Relaxed structures from a DFT study of these cases:
- tetrakis(dimethylamido)hafnium adsorbed on a full inhibitor layer of benzotriazole (bound by benzotriazole → C6H5N3*; 1.9 per nm²) on bare Ru(0001)
- the reaction [C6H4N3]H* + Hf(NMe2)4 → [C6H4N3]Hf(NMe2)3* + HNMe2 (Hf(NMe2)4 = tetrakis(dimethylamido)hafnium) at a full inhibitor layer of benzotriazole (bound by benzotriazole → C6H5N3*; 1.9 per nm²) on bare Ru(0001)
- the reaction Hf(NMe2)4 → Hf(NMe2)3* + NMe2* (Hf(NMe2)4 = tetrakis(dimethylamido)hafnium) at a full inhibitor layer of benzotriazole (bound by benzotriazole → C6H5N3*; 1.9 per nm²) on bare Ru(0001)
- the reaction Hf(NMe2)4 → C8H23HfN4* + H* (by C-H scission; Hf(NMe2)4 = tetrakis(dimethylamido)hafnium) at a full inhibitor layer of benzotriazole (bound by benzotriazole → C6H5N3*; 1.9 per nm²) on bare Ru(0001)
- tetrakis(dimethylamido)hafnium adsorbed on a full inhibitor layer of benzotriazole (bound by benzotriazole → C6H5N3*; 1.9 per nm²), less one molecule per cell, on bare Ru(0001)
- the reaction Hf(NMe2)4 → C8H23HfN4* + H* (by C-H scission; Hf(NMe2)4 = tetrakis(dimethylamido)hafnium) at a full inhibitor layer of benzotriazole (bound by benzotriazole → C6H5N3*; 1.9 per nm²), less one molecule per cell, on bare Ru(0001)

They can include metastable forms and reference structures, such as a clean host or a free molecule. Learned potentials proposed many of the starting structures, and made any amorphous part.

A slab (C26H39HfN13Ru100), relaxed in r2SCAN+rVV10 with the first 50 atoms held:
179
Lattice="13.485 0 0 -6.7425 11.6784 0 0 0 27.5" pbc="T T F"
Ru 0 1.557 6
Ru 2.697 1.557 6
Ru 5.394 1.557 6
Ru 8.091 1.557 6
Ru 10.788 1.557 6
Ru -1.349 3.893 6
Ru 1.348 3.893 6
Ru 4.045 3.893 6
Ru 6.742 3.893 6
Ru 9.439 3.893 6
Ru -2.697 6.229 6
Ru 0 6.229 6
Ru 2.697 6.229 6
Ru 5.394 6.229 6
Ru 8.091 6.229 6
Ru -4.046 8.564 6
Ru -1.349 8.564 6
Ru 1.348 8.564 6
Ru 4.045 8.564 6
Ru 6.742 8.564 6
Ru -5.394 10.9 6
Ru -2.697 10.9 6
Ru 0 10.9 6
Ru 2.697 10.9 6
Ru 5.394 10.9 6
Ru 1.348 0.779 8.126
Ru 4.045 0.779 8.126
Ru 6.742 0.779 8.126
Ru 9.439 0.779 8.126
Ru 12.136 0.779 8.126
Ru 0 3.114 8.126
Ru 2.697 3.114 8.126
Ru 5.394 3.114 8.126
Ru 8.091 3.114 8.126
Ru 10.788 3.114 8.126
Ru -1.349 5.45 8.126
Ru 1.348 5.45 8.126
Ru 4.045 5.45 8.126
Ru 6.742 5.45 8.126
Ru 9.439 5.45 8.126
Ru -2.697 7.786 8.126
Ru 0 7.786 8.126
Ru 2.697 7.786 8.126
Ru 5.394 7.786 8.126
Ru 8.091 7.786 8.126
Ru -4.046 10.121 8.126
Ru -1.349 10.121 8.126
Ru 1.348 10.121 8.126
Ru 4.045 10.121 8.126
Ru 6.742 10.121 8.126
Ru 0.022 1.575 10.245
Ru 5.405 1.554 10.214
Ru 10.788 1.554 10.24
Ru -1.317 3.902 10.217
Ru 4.053 3.884 10.234
Ru 9.452 3.869 10.238
Ru -2.662 6.23 10.241
Ru 2.709 6.218 10.22
Ru 8.075 6.249 10.21
Ru 1.347 8.54 10.218
Ru -1.358 8.557 10.249
Ru 4.075 8.579 10.238
Ru -0.03 10.933 10.247
Ru 2.739 10.923 10.209
Ru 2.709 1.556 10.28
Ru 8.065 1.562 10.294
Ru 1.345 3.893 10.252
Ru 6.744 3.886 10.258
Ru 0 6.23 10.284
Ru 5.402 6.252 10.251
Ru -4.034 8.578 10.268
Ru 6.726 8.564 10.28
Ru -5.393 10.895 10.25
Ru -2.688 10.908 10.295
Ru 5.409 10.873 10.262
Ru 9.421 5.47 12.243
Ru 1.379 10.136 12.175
Ru 1.344 0.812 12.274
Ru 9.468 0.764 12.3
Ru 12.164 0.772 12.251
Ru 2.622 3.118 12.346
Ru 10.796 3.055 12.298
Ru 4.073 5.422 12.28
Ru 1.389 5.482 12.282
Ru 6.786 5.486 12.315
Ru -2.683 7.742 12.338
Ru 2.705 7.762 12.261
Ru 8.095 7.795 12.289
Ru -4.037 10.121 12.312
Ru 4.004 0.746 12.359
Ru 0.049 3.083 12.354
Ru 8.144 3.132 12.415
Ru 5.369 3.22 12.391
Ru 0.054 7.813 12.371
Ru 5.332 7.862 12.423
Ru -1.329 10.088 12.384
Ru 6.793 10.127 12.379
Ru 6.805 0.719 12.501
Ru -1.331 5.55 12.462
Ru 4.103 10.209 12.515
N 5.348 1.645 13.563
N -1.274 3.917 13.59
N 4.499 4.277 13.957
N 3.009 11.269 14
N -2.396 6.441 14.081
N 4.322 8.836 14.064
C 1.831 10.495 14.224
C 9.954 5.6 14.284
C 8.63 6.174 14.275
N 3.043 8.26 14.255
C 1.903 9.055 14.317
H -4.407 10.696 14.304
N 11.203 3.395 14.361
C 10.037 4.152 14.372
C 0.559 11.236 14.397
H 0.626 0.751 14.549
C 3.396 3.552 14.484
C 7.416 5.407 14.465
H 8.584 7.249 14.474
C 0.65 8.289 14.464
N 6.976 10.315 14.547
C -0.654 10.43 14.519
H 12.397 0.309 14.627
N 4.533 1.3 14.564
C 8.826 3.368 14.577
C 7.566 3.981 14.617
H 2.185 5.321 14.574
C -0.58 9.017 14.567
H 5.094 4.652 14.689
H 8.967 2.356 14.938
C 2.235 4.27 14.877
H -1.837 6.605 14.916
H -1.459 8.502 14.926
H -4.846 9.039 14.874
C -5.121 10.089 14.937
H 3.53 11.463 14.858
C 13.404 0.004 14.957
H 7.368 0.434 15.049
C 3.559 2.2 14.972
H 6.732 3.397 14.984
H 6.604 5.912 14.982
H 0.739 7.341 14.989
H -1.52 10.911 14.958
H 4.35 6.493 15.135
C 1.32 3.748 15.781
C 2.661 1.744 15.947
Hf 5.414 9.432 16.008
H -4.931 10.429 15.961
H -0.013 0.116 16.054
H 0.441 4.317 16.056
C 4.33 6.432 16.221
H 2.834 0.758 16.36
C 1.579 2.507 16.356
H 3.282 6.271 16.521
H 4.882 5.532 16.557
H 11.662 1.003 16.697
H 9.902 0.997 16.808
N 4.877 7.621 16.816
N 4.039 10.753 16.794
H 7.653 7.66 16.986
H 1.932 10.673 17.01
C 10.816 0.482 17.146
H 0.913 2.115 17.117
H 2.748 9.103 17.099
C 2.834 10.156 17.37
H -4.586 8.814 17.508
N 6.911 9.571 17.45
C 7.854 8.496 17.663
H 10.867 0.622 18.236
C 4.828 7.481 18.264
H -5.344 11.108 18.256
H 6.394 11.424 18.298
C 7.148 10.639 18.391
H 2.839 10.231 18.467
H 5.435 6.628 18.603
H 3.797 7.291 18.601
H 7.792 8.107 18.692
H 5.19 8.379 18.763
H 7.119 10.275 19.431

A slab (C26H39HfN13Ru100), relaxed in r2SCAN+rVV10 with the first 50 atoms held:
179
Lattice="13.485 0 0 -6.7425 11.6784 0 0 0 27.5" pbc="T T F"
Ru 0 1.557 6
Ru 2.697 1.557 6
Ru 5.394 1.557 6
Ru 8.091 1.557 6
Ru 10.788 1.557 6
Ru -1.349 3.893 6
Ru 1.348 3.893 6
Ru 4.045 3.893 6
Ru 6.742 3.893 6
Ru 9.439 3.893 6
Ru -2.697 6.229 6
Ru 0 6.229 6
Ru 2.697 6.229 6
Ru 5.394 6.229 6
Ru 8.091 6.229 6
Ru -4.046 8.564 6
Ru -1.349 8.564 6
Ru 1.348 8.564 6
Ru 4.045 8.564 6
Ru 6.742 8.564 6
Ru -5.394 10.9 6
Ru -2.697 10.9 6
Ru 0 10.9 6
Ru 2.697 10.9 6
Ru 5.394 10.9 6
Ru 1.348 0.779 8.126
Ru 4.045 0.779 8.126
Ru 6.742 0.779 8.126
Ru 9.439 0.779 8.126
Ru 12.136 0.779 8.126
Ru 0 3.114 8.126
Ru 2.697 3.114 8.126
Ru 5.394 3.114 8.126
Ru 8.091 3.114 8.126
Ru 10.788 3.114 8.126
Ru -1.349 5.45 8.126
Ru 1.348 5.45 8.126
Ru 4.045 5.45 8.126
Ru 6.742 5.45 8.126
Ru 9.439 5.45 8.126
Ru -2.697 7.786 8.126
Ru 0 7.786 8.126
Ru 2.697 7.786 8.126
Ru 5.394 7.786 8.126
Ru 8.091 7.786 8.126
Ru -4.046 10.121 8.126
Ru -1.349 10.121 8.126
Ru 1.348 10.121 8.126
Ru 4.045 10.121 8.126
Ru 6.742 10.121 8.126
Ru 10.784 1.549 10.242
Ru 0.022 1.574 10.244
Ru 5.412 1.552 10.218
Ru -1.316 3.9 10.218
Ru 4.053 3.884 10.232
Ru 9.453 3.869 10.236
Ru -2.657 6.233 10.239
Ru 2.706 6.224 10.225
Ru 5.403 6.246 10.249
Ru 8.076 6.248 10.209
Ru 1.347 8.552 10.233
Ru 4.076 8.578 10.242
Ru -5.393 10.894 10.247
Ru -0.02 10.924 10.232
Ru 2.731 10.907 10.223
Ru 2.709 1.557 10.276
Ru 8.088 1.561 10.278
Ru 1.345 3.895 10.253
Ru 6.746 3.886 10.256
Ru 0 6.229 10.288
Ru -4.031 8.573 10.27
Ru -1.354 8.553 10.251
Ru 6.731 8.562 10.275
Ru -2.692 10.902 10.283
Ru 5.406 10.872 10.263
Ru 9.424 5.471 12.235
Ru 1.353 10.161 12.225
Ru 9.477 0.746 12.314
Ru 1.341 0.811 12.27
Ru 12.162 0.769 12.25
Ru 2.623 3.114 12.344
Ru 10.796 3.05 12.298
Ru 4.066 5.417 12.281
Ru 1.388 5.478 12.281
Ru 6.787 5.48 12.316
Ru -2.68 7.742 12.346
Ru 2.716 7.762 12.27
Ru 8.098 7.79 12.289
Ru -4.034 10.119 12.305
Ru 3.996 0.741 12.354
Ru 6.764 0.781 12.391
Ru 0.05 3.08 12.356
Ru 8.15 3.12 12.413
Ru 5.365 3.221 12.386
Ru 0.052 7.8 12.404
Ru 5.356 7.85 12.409
Ru -1.319 10.094 12.358
Ru 6.797 10.125 12.375
Ru -1.334 5.54 12.463
Ru 4.122 10.184 12.518
N 5.353 1.643 13.549
N -1.277 3.908 13.594
N 4.499 4.26 13.959
N 3.036 11.211 14.027
N -2.405 6.419 14.085
N 4.415 8.796 14.071
C 9.945 5.58 14.28
C 8.624 6.16 14.269
N 3.166 8.174 14.278
C 2.013 8.921 14.334
C 1.907 10.369 14.259
H -4.385 10.724 14.281
C 0.603 10.983 14.334
N 11.201 3.383 14.364
C 10.031 4.135 14.373
C 3.411 3.522 14.501
C 7.41 5.395 14.461
H 8.582 7.235 14.474
C 0.779 8.138 14.513
C -0.61 10.213 14.496
N 7.008 10.298 14.545
H 12.403 0.268 14.64
H 7.341 0.354 14.633
H 0.622 0.74 14.563
N 4.551 1.265 14.551
C 8.821 3.353 14.582
C 7.562 3.969 14.618
H 2.206 5.285 14.615
C -0.474 8.797 14.597
H 5.103 4.632 14.684
H -4.784 9.05 14.837
C 2.258 4.237 14.918
H -1.836 6.541 14.92
C -5.079 10.093 14.914
H 3.572 11.388 14.879
C 3.581 2.166 14.978
H 8.963 2.344 14.951
H 6.727 3.386 14.986
H 6.602 5.902 14.983
H 0.901 7.165 14.976
H -1.328 8.266 14.986
H -1.46 10.704 14.958
C 6.672 11.656 14.967
H 4.405 6.435 15.176
C 1.351 3.708 15.825
H -4.881 10.427 15.938
C 2.692 1.702 15.958
Hf 5.487 9.383 16.025
H -0.001 0.082 16.065
H 0.478 4.277 16.117
C 4.415 6.375 16.262
H 2.87 0.714 16.363
C 1.614 2.46 16.384
H 4.966 5.47 16.585
H 3.373 6.226 16.588
H 11.65 0.942 16.698
H 9.892 0.885 16.824
N 4.989 7.56 16.84
N 4.085 10.667 16.822
H 7.794 7.668 16.962
H 0.954 2.061 17.147
H 1.983 10.533 17.062
C 10.824 0.401 17.159
H 2.843 8.985 17.153
C 2.903 10.043 17.415
H -4.479 8.852 17.494
N 6.996 9.551 17.451
C 7.971 8.502 17.648
H 10.88 0.553 18.247
C 4.979 7.414 18.289
H -5.298 11.112 18.268
H 6.433 11.382 18.315
C 7.207 10.617 18.401
H 2.918 10.125 18.512
H 5.59 6.556 18.608
H 3.957 7.228 18.653
H 7.923 8.099 18.672
H 5.359 8.308 18.782
H 7.188 10.243 19.438

A slab (C26H39HfN13Ru100), relaxed in r2SCAN+rVV10 with the first 50 atoms held:
179
Lattice="13.485 0 0 -6.7425 11.6784 0 0 0 27.5" pbc="T T F"
Ru 0 1.557 6
Ru 2.697 1.557 6
Ru 5.394 1.557 6
Ru 8.091 1.557 6
Ru 10.788 1.557 6
Ru -1.349 3.893 6
Ru 1.348 3.893 6
Ru 4.045 3.893 6
Ru 6.742 3.893 6
Ru 9.439 3.893 6
Ru -2.697 6.229 6
Ru 0 6.229 6
Ru 2.697 6.229 6
Ru 5.394 6.229 6
Ru 8.091 6.229 6
Ru -4.046 8.564 6
Ru -1.349 8.564 6
Ru 1.348 8.564 6
Ru 4.045 8.564 6
Ru 6.742 8.564 6
Ru -5.394 10.9 6
Ru -2.697 10.9 6
Ru 0 10.9 6
Ru 2.697 10.9 6
Ru 5.394 10.9 6
Ru 1.348 0.779 8.126
Ru 4.045 0.779 8.126
Ru 6.742 0.779 8.126
Ru 9.439 0.779 8.126
Ru 12.136 0.779 8.126
Ru 0 3.114 8.126
Ru 2.697 3.114 8.126
Ru 5.394 3.114 8.126
Ru 8.091 3.114 8.126
Ru 10.788 3.114 8.126
Ru -1.349 5.45 8.126
Ru 1.348 5.45 8.126
Ru 4.045 5.45 8.126
Ru 6.742 5.45 8.126
Ru 9.439 5.45 8.126
Ru -2.697 7.786 8.126
Ru 0 7.786 8.126
Ru 2.697 7.786 8.126
Ru 5.394 7.786 8.126
Ru 8.091 7.786 8.126
Ru -4.046 10.121 8.126
Ru -1.349 10.121 8.126
Ru 1.348 10.121 8.126
Ru 4.045 10.121 8.126
Ru 6.742 10.121 8.126
Ru 5.407 1.558 10.217
Ru 10.778 1.562 10.235
Ru -1.314 3.902 10.217
Ru 4.051 3.883 10.24
Ru 9.45 3.874 10.24
Ru -2.666 6.227 10.237
Ru 2.702 6.227 10.225
Ru 8.084 6.246 10.201
Ru 1.345 8.538 10.219
Ru -1.355 8.561 10.248
Ru 4.079 8.58 10.204
Ru 6.738 8.554 10.245
Ru -5.399 10.89 10.25
Ru -0.032 10.939 10.25
Ru 2.739 10.919 10.224
Ru 0.023 1.58 10.253
Ru 2.706 1.566 10.29
Ru 8.061 1.564 10.31
Ru 1.351 3.886 10.254
Ru 6.744 3.883 10.257
Ru 0 6.229 10.271
Ru 5.399 6.257 10.254
Ru -4.04 8.579 10.256
Ru -2.691 10.915 10.279
Ru 5.407 10.87 10.275
Ru 9.419 5.483 12.248
Ru 1.351 10.134 12.19
Ru 1.347 0.746 12.325
Ru 9.459 0.761 12.313
Ru 12.149 0.78 12.251
Ru 0.058 3.105 12.346
Ru 2.623 3.14 12.341
Ru 10.793 3.071 12.297
Ru 4.063 5.41 12.281
Ru 1.383 5.471 12.279
Ru 6.794 5.49 12.306
Ru 2.673 7.738 12.285
Ru -2.689 7.752 12.335
Ru 0.038 7.816 12.348
Ru 8.11 7.816 12.311
Ru -4.005 10.091 12.281
Ru 4.001 0.756 12.357
Ru 8.142 3.139 12.424
Ru 5.365 3.24 12.403
Ru 5.381 7.803 12.413
Ru -1.355 10.094 12.405
Ru 6.816 10.185 12.422
Ru 6.792 0.726 12.523
Ru -1.328 5.557 12.452
Ru 4.019 10.235 12.463
H 6.755 8.58 13.37
N 5.32 1.672 13.565
N -1.262 3.938 13.589
N 3.92 8.623 13.591
N 4.528 4.334 13.993
N -2.381 6.464 14.069
N 2.986 11.222 14.051
H 1.429 0.342 14.177
H 11.844 0.815 14.165
C 9.966 5.629 14.288
C 8.643 6.205 14.296
N 2.845 8.213 14.348
C 1.724 9.077 14.328
C 1.761 10.512 14.252
C -6.006 11.086 14.313
N 11.211 3.428 14.355
C 10.047 4.183 14.367
C 0.526 11.318 14.428
N 4.448 1.339 14.521
C 7.434 5.419 14.452
H 8.595 7.281 14.506
C 0.45 8.359 14.464
C 8.845 3.387 14.577
C 3.442 3.662 14.61
C 7.583 3.991 14.61
C -0.741 9.156 14.589
C -0.719 10.56 14.56
H 5.126 4.789 14.676
H -5.307 10.329 14.691
H -0.258 1.788 14.781
H 8.996 2.378 14.943
H 2.406 5.511 14.919
H -1.822 6.656 14.898
H -1.653 8.683 14.926
H -1.576 11.094 14.95
H 3.503 11.44 14.903
C 12.574 0.945 15.034
C 3.511 2.272 14.952
H 6.746 3.412 14.976
H 6.616 5.907 14.971
H 0.506 7.411 14.995
H 7.378 0.496 15.102
C 2.4 4.449 15.166
N 6.539 11.426 15.315
H 5.878 7.604 15.397
H 11.91 1.261 15.844
C 2.561 1.775 15.867
H 4.72 8.78 15.929
C 1.478 3.92 16.045
H 2.641 0.729 16.135
C 5.444 8.041 16.305
C 1.581 2.574 16.414
H 0.69 4.545 16.449
H 4.859 7.273 16.833
H 7.969 7.241 16.93
H 2.018 10.424 16.944
H 9.642 1.078 17.073
H 0.88 2.139 17.119
N 6.435 8.672 17.155
Hf 5.963 10.615 17.161
H 3.084 9.077 17.357
N 3.982 10.977 17.509
C 2.828 10.104 17.616
H -4.747 10.687 17.636
C 7.397 7.758 17.714
C 10.354 0.671 17.811
H 11.227 1.334 17.821
H 6.908 6.983 18.321
H 8.101 8.292 18.354
H 2.309 0.524 18.495
C -4.997 11.259 18.54
H 2.422 10.107 18.638
N -6.427 11.482 18.631
H 9.88 0.751 18.8
H -4.62 10.686 19.4
C -0.039 0.566 19.806
H 0.423 1.565 19.795
H 12.365 0.692 19.873
H 0.296 0.066 20.726

A slab (C26H39HfN13Ru100), relaxed in r2SCAN+rVV10 with the first 50 atoms held:
179
Lattice="13.485 0 0 -6.7425 11.6784 0 0 0 27.5" pbc="T T F"
Ru 0 1.557 6
Ru 2.697 1.557 6
Ru 5.394 1.557 6
Ru 8.091 1.557 6
Ru 10.788 1.557 6
Ru -1.349 3.893 6
Ru 1.348 3.893 6
Ru 4.045 3.893 6
Ru 6.742 3.893 6
Ru 9.439 3.893 6
Ru -2.697 6.229 6
Ru 0 6.229 6
Ru 2.697 6.229 6
Ru 5.394 6.229 6
Ru 8.091 6.229 6
Ru -4.046 8.564 6
Ru -1.349 8.564 6
Ru 1.348 8.564 6
Ru 4.045 8.564 6
Ru 6.742 8.564 6
Ru -5.394 10.9 6
Ru -2.697 10.9 6
Ru 0 10.9 6
Ru 2.697 10.9 6
Ru 5.394 10.9 6
Ru 1.348 0.779 8.126
Ru 4.045 0.779 8.126
Ru 6.742 0.779 8.126
Ru 9.439 0.779 8.126
Ru 12.136 0.779 8.126
Ru 0 3.114 8.126
Ru 2.697 3.114 8.126
Ru 5.394 3.114 8.126
Ru 8.091 3.114 8.126
Ru 10.788 3.114 8.126
Ru -1.349 5.45 8.126
Ru 1.348 5.45 8.126
Ru 4.045 5.45 8.126
Ru 6.742 5.45 8.126
Ru 9.439 5.45 8.126
Ru -2.697 7.786 8.126
Ru 0 7.786 8.126
Ru 2.697 7.786 8.126
Ru 5.394 7.786 8.126
Ru 8.091 7.786 8.126
Ru -4.046 10.121 8.126
Ru -1.349 10.121 8.126
Ru 1.348 10.121 8.126
Ru 4.045 10.121 8.126
Ru 6.742 10.121 8.126
Ru 5.406 1.557 10.216
Ru 10.778 1.562 10.236
Ru -1.314 3.902 10.217
Ru 4.051 3.883 10.239
Ru 9.45 3.874 10.24
Ru -2.665 6.227 10.237
Ru 2.701 6.228 10.226
Ru 8.084 6.247 10.2
Ru 1.346 8.538 10.22
Ru -1.356 8.561 10.248
Ru 4.079 8.58 10.203
Ru 6.739 8.555 10.244
Ru -5.399 10.89 10.249
Ru -0.033 10.939 10.249
Ru 2.739 10.918 10.224
Ru 0.022 1.58 10.253
Ru 2.706 1.566 10.289
Ru 8.061 1.563 10.31
Ru 1.35 3.886 10.254
Ru 6.744 3.883 10.257
Ru 0 6.228 10.271
Ru 5.399 6.257 10.254
Ru -4.04 8.579 10.256
Ru -2.692 10.914 10.279
Ru 5.406 10.871 10.274
Ru 9.417 5.484 12.246
Ru 1.35 10.135 12.191
Ru 1.346 0.747 12.324
Ru 9.46 0.76 12.314
Ru 12.147 0.779 12.252
Ru 0.058 3.105 12.345
Ru 2.624 3.14 12.342
Ru 10.793 3.071 12.298
Ru 4.064 5.412 12.279
Ru 1.383 5.47 12.28
Ru 6.796 5.489 12.305
Ru 2.675 7.738 12.287
Ru -2.689 7.752 12.336
Ru 0.038 7.816 12.348
Ru 8.111 7.815 12.311
Ru -4.005 10.09 12.281
Ru 4 0.755 12.357
Ru 8.142 3.139 12.424
Ru 5.365 3.238 12.402
Ru 5.379 7.803 12.408
Ru -1.355 10.093 12.404
Ru 6.814 10.188 12.42
Ru 6.79 0.727 12.52
Ru -1.328 5.556 12.451
Ru 4.019 10.232 12.465
H 6.759 8.584 13.356
N 5.318 1.672 13.567
N -1.262 3.938 13.589
N 3.924 8.621 13.6
N 4.53 4.334 13.991
N 2.987 11.219 14.05
N -2.385 6.463 14.068
H 1.431 0.345 14.173
H 11.834 0.834 14.178
C 9.963 5.627 14.288
C 8.639 6.2 14.296
C 1.725 9.073 14.328
C 1.762 10.508 14.253
C -6.01 11.093 14.31
N 11.212 3.429 14.357
C 10.048 4.182 14.37
N 2.846 8.21 14.351
C 0.527 11.313 14.425
N 4.446 1.341 14.524
C 7.432 5.412 14.451
H 8.591 7.276 14.508
C 0.451 8.355 14.464
C 8.848 3.383 14.581
C 3.439 3.664 14.6
C 7.584 3.984 14.609
C -0.741 9.154 14.591
C -0.719 10.557 14.56
H 5.128 4.784 14.676
H -5.313 10.335 14.692
H -0.26 1.804 14.782
H 9.001 2.375 14.945
H 2.405 5.517 14.896
H -1.825 6.655 14.897
H -1.652 8.681 14.929
H -1.575 11.092 14.95
H 3.512 11.42 14.901
C 12.575 0.959 15.037
C 3.507 2.275 14.95
H 6.748 3.403 14.975
H 6.61 5.897 14.97
H 0.506 7.407 14.994
H 7.378 0.496 15.091
C 2.394 4.455 15.145
N 6.541 11.441 15.314
H 6.281 7.74 15.413
H 4.953 8.794 15.8
H 11.922 1.278 15.859
C 2.553 1.784 15.864
C 1.465 3.93 16.02
H 2.632 0.741 16.143
C 5.682 8.105 16.255
C 1.568 2.587 16.397
H 0.673 4.556 16.414
H 5.098 7.27 16.671
H 9.29 0.786 16.893
H 2.065 10.035 16.917
H 0.86 2.157 17.098
H 8.152 7.486 17.154
Hf 5.927 10.696 17.171
N 6.489 8.778 17.254
H 3.327 8.905 17.42
N 3.913 10.931 17.437
C 10.066 0.563 17.643
H 10.815 1.36 17.589
C 2.909 9.894 17.608
H -4.814 10.879 17.84
C 7.457 7.922 17.888
H 6.972 7.084 18.409
N 0.157 0.01 18.647
H 9.589 0.637 18.631
H 2.137 0.781 18.606
H 8.04 8.482 18.621
H 2.5 9.904 18.628
C -5.147 11.506 18.679
H -4.823 11.008 19.604
C -0.308 0.835 19.738
H 12.09 0.931 19.712
H 0.125 1.846 19.697
H -0.034 0.406 20.713

A slab (C26H39HfN13Ru100), relaxed in r2SCAN+rVV10 with the first 50 atoms held:
179
Lattice="13.485 0 0 -6.7425 11.6784 0 0 0 27.5" pbc="T T F"
Ru 0 1.557 6
Ru 2.697 1.557 6
Ru 5.394 1.557 6
Ru 8.091 1.557 6
Ru 10.788 1.557 6
Ru -1.349 3.893 6
Ru 1.348 3.893 6
Ru 4.045 3.893 6
Ru 6.742 3.893 6
Ru 9.439 3.893 6
Ru -2.697 6.229 6
Ru 0 6.229 6
Ru 2.697 6.229 6
Ru 5.394 6.229 6
Ru 8.091 6.229 6
Ru -4.046 8.564 6
Ru -1.349 8.564 6
Ru 1.348 8.564 6
Ru 4.045 8.564 6
Ru 6.742 8.564 6
Ru -5.394 10.9 6
Ru -2.697 10.9 6
Ru 0 10.9 6
Ru 2.697 10.9 6
Ru 5.394 10.9 6
Ru 1.348 0.779 8.126
Ru 4.045 0.779 8.126
Ru 6.742 0.779 8.126
Ru 9.439 0.779 8.126
Ru 12.136 0.779 8.126
Ru 0 3.114 8.126
Ru 2.697 3.114 8.126
Ru 5.394 3.114 8.126
Ru 8.091 3.114 8.126
Ru 10.788 3.114 8.126
Ru -1.349 5.45 8.126
Ru 1.348 5.45 8.126
Ru 4.045 5.45 8.126
Ru 6.742 5.45 8.126
Ru 9.439 5.45 8.126
Ru -2.697 7.786 8.126
Ru 0 7.786 8.126
Ru 2.697 7.786 8.126
Ru 5.394 7.786 8.126
Ru 8.091 7.786 8.126
Ru -4.046 10.121 8.126
Ru -1.349 10.121 8.126
Ru 1.348 10.121 8.126
Ru 4.045 10.121 8.126
Ru 6.742 10.121 8.126
Ru 0.028 1.582 10.247
Ru 5.401 1.555 10.22
Ru 10.778 1.557 10.242
Ru -1.314 3.9 10.224
Ru 1.344 3.881 10.248
Ru 4.049 3.89 10.24
Ru 9.449 3.872 10.237
Ru -2.663 6.229 10.237
Ru 2.708 6.22 10.219
Ru 8.078 6.248 10.203
Ru 5.402 6.256 10.246
Ru 1.349 8.544 10.214
Ru -1.357 8.562 10.245
Ru 4.079 8.579 10.233
Ru -5.392 10.906 10.243
Ru -0.026 10.935 10.246
Ru 2.74 10.926 10.213
Ru 2.711 1.57 10.281
Ru 8.061 1.563 10.304
Ru 6.74 3.883 10.258
Ru -0.001 6.231 10.277
Ru -4.038 8.575 10.263
Ru 6.723 8.561 10.27
Ru -2.682 10.918 10.278
Ru 5.404 10.864 10.261
Ru 12.147 0.773 12.24
Ru 9.422 5.476 12.243
Ru 1.375 10.137 12.183
Ru 1.321 0.747 12.345
Ru 4.017 0.753 12.345
Ru 9.464 0.764 12.308
Ru 10.79 3.062 12.297
Ru 4.075 5.44 12.275
Ru 1.388 5.473 12.28
Ru 6.789 5.493 12.303
Ru -2.68 7.743 12.331
Ru 0.045 7.817 12.34
Ru 2.702 7.753 12.252
Ru 8.088 7.809 12.291
Ru -4.005 10.115 12.289
Ru 0.05 3.086 12.359
Ru 2.619 3.118 12.366
Ru 8.141 3.139 12.414
Ru 5.363 3.223 12.412
Ru 5.333 7.869 12.426
Ru -1.333 10.097 12.394
Ru 6.822 10.159 12.362
Ru 6.78 0.74 12.528
Ru -1.326 5.548 12.454
Ru 4.091 10.204 12.548
N 5.323 1.678 13.625
N -1.276 3.918 13.589
N 4.508 4.359 13.97
N 4.287 8.811 14.041
N -6.039 11.312 14.049
N 3 11.264 14.026
N -2.377 6.451 14.071
C 8.65 6.201 14.245
C 1.785 10.537 14.231
C 9.969 5.616 14.277
N 2.915 8.237 14.279
C 1.778 9.1 14.271
H 12.359 0.7 14.384
N 11.197 3.402 14.36
C 10.039 4.168 14.37
H 2.096 5.309 14.436
C 7.428 5.442 14.437
H 8.627 7.283 14.424
C 0.516 8.355 14.429
H -4.412 9.95 14.375
C 0.536 11.319 14.411
C 3.414 3.6 14.47
C -0.696 10.54 14.544
C 8.82 3.393 14.577
C 7.565 4.017 14.609
C -0.69 9.133 14.562
H 5.084 4.741 14.716
N 4.723 1.496 14.791
C 2.186 4.258 14.757
C -4.9 10.838 14.841
C 13.163 0.175 14.937
H 6.611 5.956 14.939
H -1.823 6.634 14.906
H -1.586 8.64 14.915
H 3.505 11.507 14.878
H 8.953 2.385 14.952
H 6.725 3.445 14.983
H 0.591 7.414 14.971
H -1.549 11.057 14.966
H -4.15 11.616 14.979
H 7.368 0.498 15.086
C 3.7 2.342 15.138
H 7.202 8.388 15.303
H 5.948 11.044 15.513
H 0.099 0.923 15.616
C 1.29 3.74 15.694
H -5.231 10.49 15.824
H 0.339 4.228 15.863
C 2.862 1.964 16.197
Hf 3.974 8.346 16.21
C 7.208 8.184 16.378
C 1.678 2.644 16.456
H 7.629 7.181 16.55
H 3.139 1.093 16.778
N 5.881 8.303 16.903
H 7.897 8.89 16.865
H 1.154 9.478 16.86
H 5.129 5.603 17.047
H 3.694 4.555 17.084
N 3.302 6.638 17.124
H 1.456 11.19 17.128
N 3.187 9.974 17.163
H 1.041 2.304 17.265
H 1.474 5.615 17.429
H 1.355 7.38 17.441
C 1.775 10.18 17.423
H 10.478 0.313 17.499
C 4.122 5.493 17.463
C 1.991 6.537 17.729
H 5.042 10.81 17.697
C 3.976 10.977 17.856
C 5.892 8.191 18.356
H 1.539 10.06 18.491
H 4.229 5.379 18.554
H 6.33 7.237 18.683
H 2.05 6.533 18.83
H 4.879 8.245 18.768
H 6.48 9.002 18.81
H 3.785 10.966 18.94
